Computed properties of Fr2Ga2Bi2O (C2/m)

This crystal was derived from Fr2Ga2As2O (C2/m; itself a constructed crystal) by replacing As by Bi.

Our DFT code relaxed the cell in HSE06, with our DFT code's soft PAW datasets, plane waves to 480 eV, Gaussian smearing of 0.02 eV. A copy was also relaxed with r2SCAN (our DFT code), the machine-learned potential PET-MAD-S 1.6 and r2SCAN+D3(BJ) (our DFT code).

Computing times, on virtual CPUs of a shared AMD EPYC server
Method | k-points | One run
HSE06 (our DFT code) | 6×6×3 | 62 s on 4 CPUs
r2SCAN (our DFT code) | 6×6×3 | 82 s on 1 CPU
r2SCAN+D3(BJ) (our DFT code) | 6×6×3 | 37 s on 1 CPU
r2SCANh (our DFT code) | 4×4×2 | 60 s on 2 CPUs
PET-MAD-S 1.6 | n/a | under 1 s on 1 CPU
One run is the wall time to compute the 7-atom cell from scratch, at fixed geometry with those k-points, plus any analysis of its bands, orbitals and charges, which differs between methods. Semilocal runs correct the energies, forces and stresses of r2SCANh (our DFT code) for a coarse k-mesh, and a single run's time leaves them out.

Spin-orbit coupling is left out of the properties listed below, though the crystal holds Bi.

Monoclinic, C2/m (No. 12), with a = 13.197 Å, b = 4.593 Å, c = 9.152 Å, β = 121.4°
O 2a (0, 0, 0)
Ga 4i (0.1567, 0, 0.050)
Bi 4i (0.2079, 0, 0.780)
Fr 4i (0.5538, 0, 0.312)

Property | Method and value
Band gap (eV) | HSE06 gives 0.50, r2SCAN gives 0.27, r2SCAN+D3(BJ) gives 0.29
Formation energy (eV/atom) | HSE06 gives −0.662, r2SCAN gives −0.740, r2SCAN+D3(BJ) gives −0.747
Volume per atom (Å³) | HSE06 gives 33.83, r2SCAN gives 33.72, PET-MAD-S 1.6 gives 33.95, r2SCAN+D3(BJ) gives 32.78
Bulk modulus (GPa) | PET-MAD-S 1.6 gives 20
Shear modulus (GPa) | PET-MAD-S 1.6 gives 13
Debye temperature from elasticity (K) | PET-MAD-S 1.6 gives 136
Highest TO phonon at Γ (cm⁻¹) | HSE06 gives 632, r2SCAN gives 619, PET-MAD-S 1.6 gives 597

BEEF-vdW typically makes a semiconductor's gap 0.9 eV too narrow. BEEF-vdW in the program VASP disagrees on the band gap, giving 0.00 eV. AM05 in the program VASP disagrees on the band gap, giving 0.00 eV.

At 0 K, HSE06 finds no imaginary vibration at the zone centre.